Relaxed point defects in LiSiAsTe (Pca21)

Each is one defect in a periodic cell, named by the atoms that it adds and removes. Nearby atoms may have rearranged, and its site needn't be the most stable one. Unless it was free, the lattice is the bulk crystal's, which may come from another functional.

One interstitial As atom (As17Li16Si16Te16, charge -3), loosely relaxed in r2SCAN:
65
Lattice="0 0 12.6118 -6.7972 -9.3955 6.3059 6.7972 -9.3955 6.3059" pbc="T T T"
Te 0.063 -3.185 2.418
As -0.526 -0.872 5.502
As -4.198 -8.126 5.555
Te 0.495 -5.749 5.882
Li -2.236 -6.28 6.104
Li 0.474 -3.134 6.052
Li 3.283 -5.915 6.321
As 0.503 -8.662 8.426
As 3.9 -10.373 8.619
As -2.985 -10.332 8.617
Li -0.346 -6.137 8.693
Te -3.247 -6.117 8.77
Te 0.129 -3.081 8.785
Te 0.149 -12.692 9.093
Te 3.445 -6.182 9.077
Li -4.049 -12.695 9.208
Si 6.13 -10.315 9.405
Si 2.663 -8.524 9.422
Si -4.039 -8.366 9.424
Li 2.928 -12.703 9.458
Si -0.732 -10.36 9.46
Te -0.029 -6.166 11.698
As -0.551 -10.289 11.843
As 2.888 -8.527 11.802
As -3.934 -8.323 11.83
As -0.465 -0.918 11.835
Te -3.649 -12.452 11.933
Te -0.68 -15.518 12.037
Li 0.574 -12.768 12.032
Te 3.397 -12.741 12.117
Li 3.845 -6.03 12.081
Li 0.566 -3.329 12.279
Li -2.63 -6.13 12.456
Si 0.393 -17.665 12.583
Si 4.033 -10.408 12.618
Si -2.787 -10.243 12.641
Si 0.649 -8.387 12.576
Te -0.364 -12.677 14.6
Te 3.348 -6.083 14.916
As 0.469 -17.751 14.996
As 3.843 -10.288 15.005
As -2.953 -10.204 15.025
As 0.407 -8.43 14.977
Te -3.212 -6.039 15.139
Li -0.57 -15.317 15.445
Li -3.893 -12.586 15.463
Si 2.664 -8.346 15.724
Li 2.255 -12.509 15.76
Si 6.115 -10.245 15.753
Si -4.147 -8.281 15.764
Si -0.697 -10.363 15.974
Li -0.458 -6.026 15.961
As 0.505 -11.552 17.574
As -1.198 -8.64 17.902
As 2.812 -8.462 18.145
Te -0.157 -15.446 18.224
Te 3.728 -12.786 18.21
Te -3.476 -12.404 18.257
Si 4.086 -10.39 18.822
Si -2.871 -10.033 18.838
Si 0.783 -9.555 18.769
Si 0.6 -17.712 18.875
Li 1.208 -13.341 19.265
As 0.4 -17.658 21.266
Li -0.833 -15.38 21.895

One interstitial As atom (As17Li16Si16Te16, charge +2, atomic moments summing to 0.5 μB), loosely relaxed in r2SCAN:
65
Lattice="0 0 12.6118 -6.7972 -9.3955 6.3059 6.7972 -9.3955 6.3059" pbc="T T T"
Te -0.08 -3.27 2.453
Si -0.657 -0.969 3.133
As -0.486 -0.91 5.515
Te 0.038 -6.186 5.575
As -2.72 -6.637 6.135
Li 0.578 -3.247 6.102
Li 3.905 -5.963 6.235
Si 0.722 -8.493 6.284
As 3.916 -10.283 8.645
As -2.791 -10.518 8.691
As 0.472 -8.437 8.673
Te -3.206 -6.307 8.736
Te 0.209 -3.232 8.821
Li -4.111 -12.827 9.039
Te 0.444 -12.691 9.018
Te 3.53 -6.123 8.95
Li 3.352 -12.676 9.301
Si -3.97 -8.62 9.444
Si 2.719 -8.409 9.426
Li -0.451 -5.981 9.369
Si -0.63 -0.978 9.41
Si -0.533 -10.439 9.483
Li 2.125 -14.723 10.932
Te -3.5 -12.699 11.806
As -3.805 -8.499 11.826
As 2.882 -8.417 11.803
As -0.49 -1.046 11.806
As -0.443 -10.375 11.862
Te -0.167 -15.631 12.025
Te -0.235 -6.177 12.096
Li 4.205 -6.119 12.091
Te 3.571 -12.717 12.188
Li 0.574 -3.407 12.295
Li 0.739 -12.599 12.383
Li -3.041 -5.996 12.44
Si 0.604 -17.921 12.613
Si -2.712 -10.48 12.56
Si 4.059 -10.309 12.581
Si -6.069 -8.416 12.567
Si 0.653 -8.428 12.623
As 0.576 -17.896 14.992
As -2.879 -10.482 14.962
As 3.921 -10.341 14.962
As 0.536 -8.53 15.01
Te 3.447 -6.171 14.951
Te 0.082 -12.742 15.052
Te -3.188 -6.258 15.18
Li 2.831 -12.692 15.35
Li -0.396 -6.123 15.305
Li -0.513 -15.529 15.485
Li -3.936 -12.776 15.718
Si -0.613 -10.473 15.717
Si -4.026 -8.536 15.672
Si 2.793 -8.419 15.731
As -0.419 -10.429 18.116
As -3.963 -8.712 18.093
As 2.964 -8.407 18.129
Te 0.178 -15.505 18.181
Te 3.242 -12.616 18.167
Te -3.461 -12.752 18.429
Li 0.612 -12.765 18.918
Si -2.629 -10.502 18.933
Si 4.058 -10.387 18.865
As 0.508 -17.811 21.276
Li -0.701 -15.399 21.841

One interstitial As atom (As17Li16Si16Te16, charge -2, atomic moments summing to 0.5 μB), relaxed in r2SCAN:
65
Lattice="0 0 12.6118 -6.7972 -9.3955 6.3059 6.7972 -9.3955 6.3059" pbc="T T T"
Te 0.017 -3.209 2.319
Si -0.658 -0.956 3.098
As -4.162 -8.172 5.54
As -0.514 -0.912 5.508
Te 0.391 -5.779 5.876
Li -2.333 -6.181 5.991
Li 0.463 -3.167 6.226
Li 3.244 -5.846 6.308
As 0.501 -8.654 8.451
As 3.898 -10.375 8.627
As -2.972 -10.314 8.636
Li -0.423 -6.152 8.637
Te -3.278 -6.116 8.731
Te 0.147 -3.103 8.936
Li -4.09 -12.673 9.141
Te 3.435 -6.167 9.054
Te 0.148 -12.705 9.169
Si 2.674 -8.507 9.417
Si -4.048 -8.358 9.435
Li 2.926 -12.717 9.547
Si -0.722 -10.369 9.48
Te -0.05 -6.162 11.671
As 2.872 -8.504 11.794
As -3.923 -8.301 11.835
As -0.455 -0.919 11.847
Te -3.695 -12.434 11.891
As -0.559 -10.284 11.858
Te -0.647 -15.52 12.066
Li 0.523 -12.757 12.059
Li 3.844 -6.051 12.087
Li 0.659 -3.326 12.161
Te 3.331 -12.71 12.253
Li -2.662 -6.047 12.444
Si 0.423 -17.67 12.604
Si 4.04 -10.367 12.618
Si -2.808 -10.243 12.628
Si 0.634 -8.373 12.569
Te -0.389 -12.698 14.652
Te 3.341 -6.061 14.919
As 0.469 -17.776 15.01
As 3.869 -10.26 15
As -2.929 -10.21 15.005
As 0.444 -8.441 14.971
Te -3.174 -6.031 15.164
Li 2.37 -12.612 15.359
Li -0.585 -15.375 15.462
Li -3.873 -12.572 15.543
Si -4.111 -8.289 15.741
Si 2.694 -8.325 15.722
Si 6.128 -10.229 15.771
Si -0.632 -10.407 15.913
Li -0.394 -5.986 15.908
As 0.602 -11.532 17.673
As -1.139 -8.773 17.839
Te 3.489 -12.672 18.111
As 2.833 -8.402 18.146
Te -0.173 -15.479 18.217
Te -3.383 -12.436 18.301
Si 4.088 -10.339 18.828
Si 0.852 -9.521 18.825
Si 0.609 -17.736 18.869
Si -2.85 -10.061 18.867
Li 1.108 -13.411 19.377
As 0.428 -17.666 21.264
Li -0.844 -15.406 21.919

One interstitial Li atom (As16Li17Si16Te16, charge +1), relaxed in r2SCAN:
65
Lattice="0 0 12.6118 -6.7972 -9.3955 6.3059 6.7972 -9.3955 6.3059" pbc="T T T"
Te 0.066 -3.252 2.453
Si -0.672 -0.973 3.068
Te -0.083 -6.225 5.521
As -0.472 -0.939 5.456
Li -2.813 -6.148 5.827
Li 3.922 -6.104 5.796
Li 0.441 -3.369 5.962
Si -6.139 -8.502 6.236
Si 0.631 -8.481 6.224
As -2.941 -10.497 8.622
As 3.872 -10.386 8.601
As 0.429 -8.477 8.621
Te 3.274 -6.159 8.598
Te -3.218 -6.265 8.681
Te -0.053 -3.277 8.695
Te 0.189 -12.697 8.97
Li 2.91 -12.71 9.349
Si 2.694 -8.445 9.331
Li -4.093 -12.768 9.419
Si -0.688 -10.413 9.391
Si -4.042 -8.514 9.37
Li -0.504 -6.06 9.362
Si -0.649 -0.97 9.359
As 2.899 -8.407 11.728
As -0.521 -10.353 11.775
As -3.87 -8.381 11.769
As -0.493 -1.029 11.755
Te -0.098 -15.597 12.022
Te 3.412 -12.625 12.039
Li 0.647 -12.724 12.064
Te -3.577 -12.615 12.101
Te -0.093 -6.142 12.084
Li 0.672 -3.344 12.346
Si 4.087 -10.29 12.529
Si 0.664 -8.453 12.546
Li 3.82 -6.016 12.512
Si -2.751 -10.328 12.569
Li -2.755 -6.054 12.583
As 0.494 -17.844 14.93
Te 0.236 -12.688 14.893
As -2.861 -10.377 14.948
As 3.913 -10.228 14.904
As 0.478 -8.499 14.939
Li -0.826 -15.453 14.992
Li 3.177 -12.671 15.066
Te 3.499 -6.091 15.245
Li -4.097 -12.712 15.269
Te -3.334 -6.137 15.25
Li -0.575 -6.113 15.367
Si -0.591 -10.474 15.715
Si -4.019 -8.469 15.732
Si 2.71 -8.389 15.723
Li 1.576 -14.471 16.542
Te -3.463 -12.732 18.026
Te 3.345 -12.756 18.085
As -0.471 -10.467 18.121
As -3.881 -8.546 18.112
As 2.89 -8.527 18.099
Te -0.264 -15.567 18.169
Si 0.667 -17.793 18.825
Si -2.75 -10.505 18.829
Si 4.041 -10.464 18.809
Li 0.654 -12.785 18.922
As 0.541 -17.844 21.232
Li -0.561 -15.503 21.873

One interstitial Si atom (As16Li16Si17Te16, charge +4), relaxed in r2SCAN:
65
Lattice="0 0 12.6118 -6.7972 -9.3955 6.3059 6.7972 -9.3955 6.3059" pbc="T T T"
Te 0.063 -3.236 2.569
As -0.475 -0.923 5.548
Li 3.806 -6.164 5.712
Li -2.97 -6.107 5.655
Li 0.508 -3.41 5.772
Te -0.264 -6.264 5.9
Si -6.11 -8.592 6.258
Si 0.604 -8.553 6.307
As 3.871 -10.321 8.629
Te 3.099 -6.093 8.635
Te -0.065 -3.148 8.606
As -2.831 -10.551 8.662
As -6.14 -8.644 8.659
As 0.451 -8.587 8.694
Te -3.615 -6.24 8.702
Te 0.289 -12.785 8.939
Li 0.236 -5.964 9.044
Li -4.025 -12.847 9.226
Li 3.043 -12.712 9.292
Si 2.704 -8.421 9.413
Si -0.599 -10.524 9.484
Si 6.052 -10.386 9.498
Si -3.911 -8.645 9.511
As -0.533 -1.025 11.75
Li 0.768 -12.743 11.808
As 2.922 -8.363 11.8
Te -0.172 -6.168 11.818
As -0.429 -10.38 11.872
As -3.769 -8.419 11.874
Te -3.458 -12.663 11.996
Te 3.487 -12.618 12.017
Te -0.103 -15.566 12.514
Si -6.066 -8.401 12.511
Li 4.007 -6.015 12.469
Li 0.456 -3.434 12.457
Si -2.673 -10.398 12.62
Si 4.065 -10.278 12.593
Si 0.659 -8.375 12.554
Li -2.758 -5.967 12.575
Li -1.828 -13.792 14.029
Te 0.471 -12.653 14.833
As -2.863 -10.482 14.997
As 3.865 -10.274 14.96
As 0.461 -8.433 14.963
Si 0.622 -15.551 15.29
Te -3.271 -6.193 15.263
Te 3.628 -6.154 15.281
Li 3.879 -12.829 15.42
Li -4.285 -12.693 15.703
Si -0.594 -10.436 15.75
Si 6.118 -10.258 15.651
Si -3.997 -8.513 15.732
Si 2.697 -8.416 15.753
Li -0.571 -6.073 15.761
Te -0.032 -15.516 17.861
As -0.489 -10.515 18.136
As -3.872 -8.548 18.121
As 2.833 -8.52 18.125
Te 3.307 -12.698 18.178
Te -3.606 -12.754 18.321
Li 0.683 -12.771 18.841
Si 4.019 -10.426 18.849
Si -2.75 -10.511 18.871
As 0.553 -17.732 21.239
Li -0.474 -15.423 22.085

One interstitial Si atom (As16Li16Si17Te16, charge +3, atomic moments summing to 0.5 μB), loosely relaxed in r2SCAN:
65
Lattice="0 0 12.6118 -6.7972 -9.3955 6.3059 6.7972 -9.3955 6.3059" pbc="T T T"
Te 0.124 -3.244 2.563
As -0.473 -0.954 5.545
Li 3.874 -6.21 5.646
Li -3.023 -6.105 5.769
Li 0.569 -3.41 5.842
Te -0.277 -6.24 5.947
Si -6.14 -8.537 6.248
Si 0.609 -8.534 6.308
As 3.868 -10.353 8.632
Te 3.197 -6.129 8.626
Te -0.07 -3.165 8.649
As -2.84 -10.496 8.652
As -6.192 -8.636 8.659
As 0.487 -8.585 8.691
Te -3.773 -6.183 8.752
Te 0.2 -12.77 8.924
Li 0.256 -5.983 8.987
Li 2.948 -12.736 9.206
Li -3.972 -12.811 9.277
Si 2.736 -8.44 9.419
Si -0.613 -10.491 9.478
Si 6.058 -10.415 9.489
Si -3.959 -8.607 9.489
As 2.935 -8.367 11.805
Te -0.162 -6.163 11.762
As -0.514 -1.027 11.774
Li 0.754 -12.728 11.921
Te 3.471 -12.618 11.937
As -0.419 -10.364 11.859
As -3.773 -8.446 11.855
Te -0.099 -15.603 12.104
Te -3.391 -12.707 12.066
Li 4.01 -6.013 12.439
Li 0.474 -3.438 12.439
Si -6.046 -8.458 12.548
Si 0.662 -8.356 12.549
Si -2.66 -10.405 12.62
Si 4.063 -10.304 12.585
Li -2.735 -6.012 12.585
Li -1.519 -14.05 14
Te 0.492 -12.507 14.928
As -2.874 -10.443 14.997
As 3.88 -10.278 14.956
As 0.448 -8.35 14.961
Te 3.555 -6.146 15.207
Te -3.232 -6.182 15.275
Si 0.434 -15.587 15.434
Li 3.779 -12.811 15.523
Li -4.212 -12.721 15.624
Si -0.608 -10.357 15.725
Si 6.127 -10.268 15.68
Si -4.001 -8.485 15.745
Si 2.685 -8.414 15.727
Li -0.545 -6.017 15.816
Te -0.033 -15.574 18.022
As -0.495 -10.473 18.116
As -3.893 -8.55 18.137
As 2.83 -8.526 18.101
Te -3.585 -12.739 18.281
Te 3.313 -12.709 18.27
Li 0.651 -12.745 18.818
Si -2.75 -10.496 18.863
Si 4.032 -10.418 18.854
As 0.551 -17.749 21.252
Li -0.56 -15.454 21.994

Te in place of one As atom (As15Li16Si16Te17, charge +1), relaxed in r2SCAN:
64
Lattice="0 0 12.6118 -6.7972 -9.3955 6.3059 6.7972 -9.3955 6.3059" pbc="T T T"
Te 0.045 -3.278 2.243
Si -0.788 -1.155 3.142
As -0.471 -1.032 5.515
Li -2.856 -6.079 5.788
Te -0.102 -6.127 5.771
Li 4.013 -6.039 5.752
Si 0.67 -8.427 6.255
Li 0.595 -3.372 6.281
As -2.901 -10.307 8.642
As 0.486 -8.457 8.641
Te 3.493 -6.156 8.583
Te -3.393 -6.053 8.603
As 3.79 -10.356 8.652
Te 0.012 -12.683 8.79
Li 2.755 -12.781 8.965
Li -0.65 -6.083 8.96
Te 0.147 -3.274 8.985
Li -4.058 -12.643 9.106
Si -0.644 -10.39 9.406
Si 2.738 -8.367 9.406
Si -3.885 -8.301 9.435
Si -0.655 -0.971 9.388
Te -0.022 -15.487 11.695
Te 3.37 -12.62 11.782
As -0.475 -10.378 11.793
As 2.921 -8.401 11.803
As -3.822 -8.343 11.826
Te -0.074 -6.178 11.78
As -0.511 -0.939 11.78
Te -3.575 -12.579 11.863
Li 0.631 -3.34 12.036
Li 0.667 -12.732 12.314
Si 0.628 -17.745 12.354
Si -2.732 -10.353 12.531
Si 4.054 -10.367 12.525
Si -6.105 -8.456 12.519
Si 0.653 -8.419 12.526
Li 3.868 -6.076 12.611
Li -2.668 -6.007 12.583
As -2.9 -10.409 14.923
As 3.894 -10.381 14.912
As 0.478 -8.423 14.929
Te 0.413 -17.763 14.979
Te 0.202 -12.617 15.041
Te -3.177 -6.186 15.265
Te 3.391 -6.13 15.294
Li -3.903 -12.794 15.552
Li 2.861 -12.713 15.674
Si -0.643 -10.373 15.675
Si -4.022 -8.475 15.7
Si 2.714 -8.479 15.708
Li -0.408 -6.025 15.661
Li -0.803 -15.101 15.835
As -0.477 -10.346 18.073
As -3.878 -8.494 18.086
As 2.913 -8.478 18.088
Te -3.396 -12.701 18.288
Te 3.286 -12.694 18.362
Te -0.206 -15.564 18.451
Li 0.549 -12.704 18.659
Si -2.713 -10.396 18.867
Si 4.037 -10.39 18.881
As 0.532 -17.866 21.215
Li -0.652 -15.522 21.525

Te in place of one Li atom (As16Li15Si16Te17, charge +1), loosely relaxed in r2SCAN:
64
Lattice="0 0 12.6118 -6.7972 -9.3955 6.3059 6.7972 -9.3955 6.3059" pbc="T T T"
Te 0.128 -3.211 2.476
Te 0.108 -6.067 5.422
As -0.548 -0.981 5.419
Li -2.645 -6.057 5.752
Li 3.991 -6.135 6.021
Li 0.592 -3.285 5.962
Si 0.69 -8.306 6.23
As 3.848 -10.456 8.595
As 0.479 -8.341 8.625
Te -3.253 -6.216 8.592
As -2.987 -10.381 8.678
Te 0.099 -3.307 8.69
Te -0.001 -12.601 8.835
Te 3.574 -6.213 8.776
Li -3.989 -12.781 9.293
Si 6.112 -10.34 9.334
Si -0.725 -10.236 9.405
Si 2.745 -8.474 9.351
Si -4.104 -8.4 9.364
Li -0.641 -5.975 9.41
Si -0.631 -1.047 9.399
Li 2.766 -12.784 9.464
Te -0.133 -15.479 11.702
As 2.899 -8.417 11.743
As -0.498 -10.384 11.783
As -3.927 -8.466 11.759
As -0.409 -0.924 11.788
Te -3.458 -12.681 11.992
Te 3.18 -12.638 12.134
Te -0.315 -6.194 12.115
Li 4.11 -6.087 12.295
Li 0.524 -3.377 12.308
Si 0.623 -17.702 12.502
Li 0.435 -12.788 12.548
Si -2.76 -10.375 12.523
Si 4.025 -10.342 12.547
Si 0.649 -8.438 12.538
Li -3.108 -6.116 12.582
As 0.432 -17.745 14.918
As -2.935 -10.372 14.912
As 3.908 -10.343 14.934
As 0.503 -8.5 14.927
Te 3.39 -6.157 14.991
Li 2.898 -12.787 15.173
Te 0.121 -12.695 15.246
Li -0.513 -6.084 15.222
Te -3.285 -6.13 15.3
Li -3.991 -12.777 15.435
Si -0.679 -10.416 15.633
Si -4.072 -8.448 15.717
Si 2.751 -8.438 15.693
Li -0.587 -15.439 15.827
Te 3.784 -12.778 17.947
As -0.711 -10.084 18.05
As 2.929 -8.533 18.078
As -3.908 -8.438 18.105
Te -3.524 -12.701 18.21
Te 0.091 -15.503 18.495
Si 4.131 -10.447 18.816
Si 0.633 -17.891 18.851
Te 0.924 -11.998 18.861
Si -2.928 -10.427 18.905
As 0.494 -17.928 21.234
Li -0.662 -15.618 21.494

Te in place of one Li atom (As16Li15Si16Te17, charge +3), relaxed in r2SCAN:
64
Lattice="0 0 12.6118 -6.7972 -9.3955 6.3059 6.7972 -9.3955 6.3059" pbc="T T T"
Te 0.072 -3.282 2.211
Si -0.641 -1.064 3.057
As -0.461 -1.072 5.464
Te -0.101 -6.078 5.622
Li 4.029 -6.043 5.768
Li -2.831 -6.119 5.969
Si 0.764 -8.268 6.306
Li 0.522 -3.394 6.363
Te 3.421 -6.19 8.58
Te 0.201 -12.634 8.741
As -2.963 -10.424 8.658
As 3.869 -10.414 8.681
As 0.508 -8.409 8.671
Te -3.334 -6.187 8.713
Li -0.617 -6.047 9.081
Te 0.188 -3.236 9.093
Li -4.169 -12.759 9.445
Li 2.958 -12.807 9.38
Si -0.69 -10.331 9.363
Si -4.074 -8.438 9.381
Si 2.775 -8.428 9.396
Si -0.65 -0.92 9.402
As -0.506 -10.412 11.769
As -3.892 -8.387 11.766
As 2.927 -8.443 11.779
Te -0.04 -6.173 11.84
As -0.521 -0.969 11.79
Te -0.02 -15.498 12.002
Te 3.277 -12.656 12.101
Te -3.571 -12.619 12.127
Li 0.769 -3.35 12.056
Li -2.738 -6.081 12.377
Li 0.589 -12.735 12.486
Si 4.092 -10.352 12.542
Si -2.761 -10.319 12.544
Si -6.145 -8.497 12.511
Si 0.665 -8.45 12.487
Si 0.615 -17.832 12.576
Li 3.706 -6.085 12.6
As -2.9 -10.299 14.931
As 3.918 -10.319 14.92
As 0.531 -8.349 14.889
As 0.471 -17.893 14.951
Li -0.63 -15.505 15.064
Te -3.281 -6.129 15.097
Li 2.932 -12.739 15.177
Li -3.824 -12.75 15.259
Te 0.141 -12.572 15.271
Te 3.523 -6.079 15.292
Li -0.548 -5.993 15.498
Si -0.651 -10.225 15.651
Si -4.063 -8.39 15.688
Si 2.766 -8.406 15.701
Te -0.42 -15.766 18.005
Te -3.05 -12.708 18.084
Te 3.199 -12.65 18.114
As -0.552 -10.049 18.057
As -3.948 -8.484 18.084
As 2.963 -8.436 18.089
Te 0.232 -12.736 18.399
Si -2.775 -10.359 18.892
Si 4.024 -10.365 18.91
As 0.495 -17.797 21.211
Li -0.563 -15.493 21.895

Te in place of one Li atom (As16Li15Si16Te17, charge -1), loosely relaxed in r2SCAN:
64
Lattice="0 0 12.6118 -6.7972 -9.3955 6.3059 6.7972 -9.3955 6.3059" pbc="T T T"
Te 0.12 -3.158 2.55
Te -0.002 -6.14 5.441
As -0.509 -0.954 5.463
Li -2.725 -6.057 5.76
Li 0.567 -3.323 5.847
Li 3.936 -6.177 5.88
Si 0.567 -8.438 6.181
As -2.994 -10.33 8.631
As 0.47 -8.374 8.6
Te -3.108 -6.225 8.6
Te 0.142 -3.254 8.623
As 3.917 -10.391 8.686
Te 3.503 -6.171 8.675
Te -0.093 -12.595 8.983
Li -3.96 -12.716 9.178
Si 2.74 -8.436 9.347
Li 2.742 -12.724 9.376
Si -0.75 -10.246 9.404
Si 6.165 -10.245 9.391
Si -4.081 -8.361 9.353
Li -0.462 -5.978 9.395
Si -0.663 -1.036 9.452
As 2.9 -8.379 11.748
Te -0.134 -15.467 11.768
As -0.532 -10.298 11.785
As -3.948 -8.388 11.769
Te -3.468 -12.613 11.918
As -0.577 -0.874 11.851
Te 3.219 -12.602 12.065
Te -0.21 -6.152 12.147
Li 0.428 -12.699 12.273
Li 0.414 -3.243 12.401
Si 0.588 -17.714 12.504
Si -2.785 -10.316 12.539
Si 4.047 -10.299 12.529
Li -3.028 -6.013 12.474
Li 3.948 -6.004 12.47
Si 0.665 -8.426 12.583
As 0.458 -17.67 14.929
As -2.941 -10.379 14.928
As 3.887 -10.354 14.91
Li 2.764 -12.842 15.017
Te 0.012 -12.708 15.023
As 0.475 -8.538 14.961
Te -3.379 -6.16 15.193
Te 3.415 -6.173 15.192
Li -0.599 -6.118 15.241
Li -3.963 -12.771 15.507
Si -0.702 -10.447 15.738
Si -4.081 -8.47 15.743
Si 2.711 -8.488 15.737
Li -0.667 -15.372 15.787
Te 4.215 -12.887 17.52
As -0.584 -10.415 18.133
As 2.844 -8.627 18.115
As -3.943 -8.424 18.12
Te -3.653 -12.641 18.267
Te -0.123 -15.518 18.471
Si 0.607 -17.835 18.885
Si 3.864 -10.648 18.87
Si -2.837 -10.365 18.851
Te 1.94 -12.522 19.309
As 0.482 -17.92 21.272
Li -0.61 -15.572 21.562

Te in place of one Li atom (As16Li15Si16Te17, charge +2, atomic moments summing to 0.6 μB), relaxed in r2SCAN:
64
Lattice="0 0 12.6118 -6.7972 -9.3955 6.3059 6.7972 -9.3955 6.3059" pbc="T T T"
Te 0.096 -3.214 2.306
Si -0.663 -0.981 3.043
Te 0.046 -6.115 5.445
As -0.486 -1.043 5.438
Li -2.699 -6.109 5.737
Li 3.945 -6.107 5.784
Li 0.469 -3.375 6.185
Si 0.724 -8.312 6.287
As 3.862 -10.404 8.635
Te -3.266 -6.233 8.587
Te 3.467 -6.174 8.633
Te 0.19 -12.548 8.712
As -2.996 -10.441 8.678
As 0.477 -8.344 8.667
Te 0.066 -3.279 8.891
Li -0.657 -6.022 9.348
Li -4.123 -12.788 9.434
Li 2.921 -12.741 9.379
Si -0.718 -10.271 9.363
Si -4.081 -8.424 9.365
Si 2.758 -8.414 9.363
Si -0.652 -0.968 9.41
Te -0.106 -15.472 11.843
As -0.49 -10.442 11.755
As -3.892 -8.408 11.761
As 2.921 -8.395 11.754
As -0.448 -0.915 11.794
Te -0.198 -6.213 12.042
Te -3.573 -12.63 12.108
Te 3.277 -12.627 12.071
Li 0.635 -3.355 12.104
Li 0.592 -12.805 12.512
Si -2.75 -10.34 12.52
Si 4.072 -10.32 12.525
Si -6.136 -8.514 12.519
Si 0.67 -8.484 12.511
Li 3.93 -6.054 12.53
Si 0.619 -17.728 12.556
Li -2.889 -6.127 12.605
As -2.895 -10.328 14.912
As 3.919 -10.304 14.907
As 0.519 -8.415 14.905
As 0.448 -17.784 14.952
Li 3.079 -12.786 15.181
Te 3.488 -6.106 15.225
Li -0.539 -6.026 15.231
Li -3.972 -12.734 15.286
Te 0.227 -12.602 15.279
Te -3.317 -6.122 15.288
Li -0.67 -15.439 15.57
Si -0.651 -10.309 15.645
Si -4.07 -8.443 15.727
Si 2.757 -8.42 15.703
Te 3.62 -12.769 18.058
Te -3.416 -12.726 18.087
As -0.693 -10.062 18.06
As 2.924 -8.55 18.083
As -3.929 -8.48 18.109
Te -0.159 -15.625 18.324
Te 0.485 -12.417 18.462
Si -2.928 -10.461 18.9
Si 4.112 -10.432 18.865
As 0.512 -17.882 21.213
Li -0.553 -15.533 21.651

As in place of one Te atom (As17Li16Si16Te15, charge -1), relaxed in r2SCAN:
64
Lattice="0 0 12.6118 -6.7972 -9.3955 6.3059 6.7972 -9.3955 6.3059" pbc="T T T"
Te 0.054 -3.264 2.455
Si -0.656 -0.978 3.066
As -0.507 -1.015 5.468
Te -0.106 -6.093 5.585
Li -2.83 -6.012 6.048
Li 3.997 -6.042 6.088
Li 0.677 -3.35 6.055
Si 0.626 -8.369 6.235
Te 0.086 -12.629 8.503
As 3.876 -10.357 8.622
As -2.901 -10.318 8.633
As 0.484 -8.423 8.641
Te -3.308 -6.11 8.811
Te 3.516 -6.137 8.818
Te 0.231 -3.224 8.792
Li -3.979 -12.729 8.981
Li 2.728 -12.727 9.217
Li -0.58 -6.022 9.251
Si -0.63 -10.414 9.358
Si -4.05 -8.398 9.402
Si 2.741 -8.418 9.39
Si -0.637 -0.977 9.382
Te -3.442 -12.68 11.773
As -0.462 -10.432 11.772
As -3.892 -8.493 11.793
As 2.921 -8.435 11.781
As -0.501 -0.918 11.779
Te -0.07 -15.483 11.984
Te 3.118 -12.622 11.97
Te -0.155 -6.193 12
Li 4.063 -6.054 12.263
Li 0.488 -3.316 12.308
Li -2.896 -6.102 12.359
Si 0.672 -17.787 12.532
Si -2.725 -10.427 12.523
Si 4.033 -10.392 12.543
Si 0.665 -8.473 12.541
Li 0.491 -12.698 12.941
As 0.492 -17.815 14.929
As -2.865 -10.376 14.91
As 3.895 -10.4 14.94
As 0.494 -8.541 14.927
Te 3.544 -6.196 15.033
Te -3.324 -6.143 15.096
Li -0.505 -15.301 15.312
As 0.023 -12.69 15.445
Li -0.579 -6.156 15.429
Li 2.579 -12.662 15.516
Li -3.83 -12.716 15.648
Si -0.587 -10.556 15.67
Si 2.745 -8.45 15.68
Si -4.045 -8.446 15.664
Te -0.027 -15.589 18.122
As -0.494 -10.291 18.064
As -3.877 -8.424 18.065
As 2.892 -8.414 18.084
Li 0.577 -12.683 18.176
Te 3.396 -12.638 18.188
Te -3.557 -12.625 18.385
Si 0.643 -17.855 18.836
Si 4.045 -10.348 18.844
Si -2.721 -10.336 18.857
As 0.48 -17.811 21.238
Li -0.53 -15.373 21.861

As in place of one Li atom (As17Li15Si16Te16, charge +2), loosely relaxed in r2SCAN:
64
Lattice="0 0 12.6118 -6.7972 -9.3955 6.3059 6.7972 -9.3955 6.3059" pbc="T T T"
Te 0.109 -3.234 2.264
Si -0.649 -1.013 3.046
As -0.501 -1.052 5.448
Te -0.111 -6.12 5.471
Li -2.85 -6.127 5.89
Li 4.139 -6.009 5.985
Li 0.481 -3.412 6.249
Si 0.748 -8.263 6.275
Te 0.183 -12.528 8.572
As -2.948 -10.419 8.654
As 3.863 -10.4 8.663
As 0.507 -8.327 8.655
Te -3.312 -6.199 8.678
Te 3.565 -6.185 8.731
Te 0.132 -3.313 8.989
Si -0.677 -10.27 9.343
Li -0.68 -6.04 9.341
Li -4.096 -12.786 9.414
Li 2.881 -12.783 9.354
Si -4.077 -8.443 9.365
Si 2.771 -8.422 9.399
Si -0.656 -1.004 9.414
As -0.473 -10.447 11.742
Te 0.01 -15.55 11.77
As -3.88 -8.46 11.755
As 2.91 -8.419 11.78
As -0.525 -1.009 11.804
Te -0.215 -6.203 12.04
Te -3.574 -12.663 12.103
Te 3.232 -12.641 12.074
Li 0.805 -3.422 12.061
Li -3.003 -6.057 12.421
Li 4 -6.122 12.445
Si 0.612 -17.827 12.546
Li 0.532 -12.816 12.541
Si -2.729 -10.376 12.521
Si 4.056 -10.346 12.543
Si -6.114 -8.543 12.539
Si 0.653 -8.475 12.516
As 0.458 -17.827 14.941
As -2.881 -10.333 14.916
As 3.908 -10.334 14.929
As 0.538 -8.442 14.912
Li 2.866 -12.755 15.149
Te 3.492 -6.101 15.119
Te -3.304 -6.14 15.179
Li -3.886 -12.748 15.278
Te 0.097 -12.666 15.255
Li -0.539 -6.041 15.27
Li -0.573 -15.515 15.668
Si -0.634 -10.335 15.654
Si -4.056 -8.437 15.702
Si 2.785 -8.395 15.697
Te -3.161 -12.733 18.072
Te 3.03 -12.522 18.121
As -0.531 -10.12 18.071
As -3.929 -8.531 18.095
As 2.973 -8.349 18.094
Te -0.058 -15.606 18.375
As 0.332 -12.478 18.449
Si -2.783 -10.438 18.882
Si 4.015 -10.302 18.895
As 0.505 -17.905 21.23
Li -0.538 -15.513 21.559
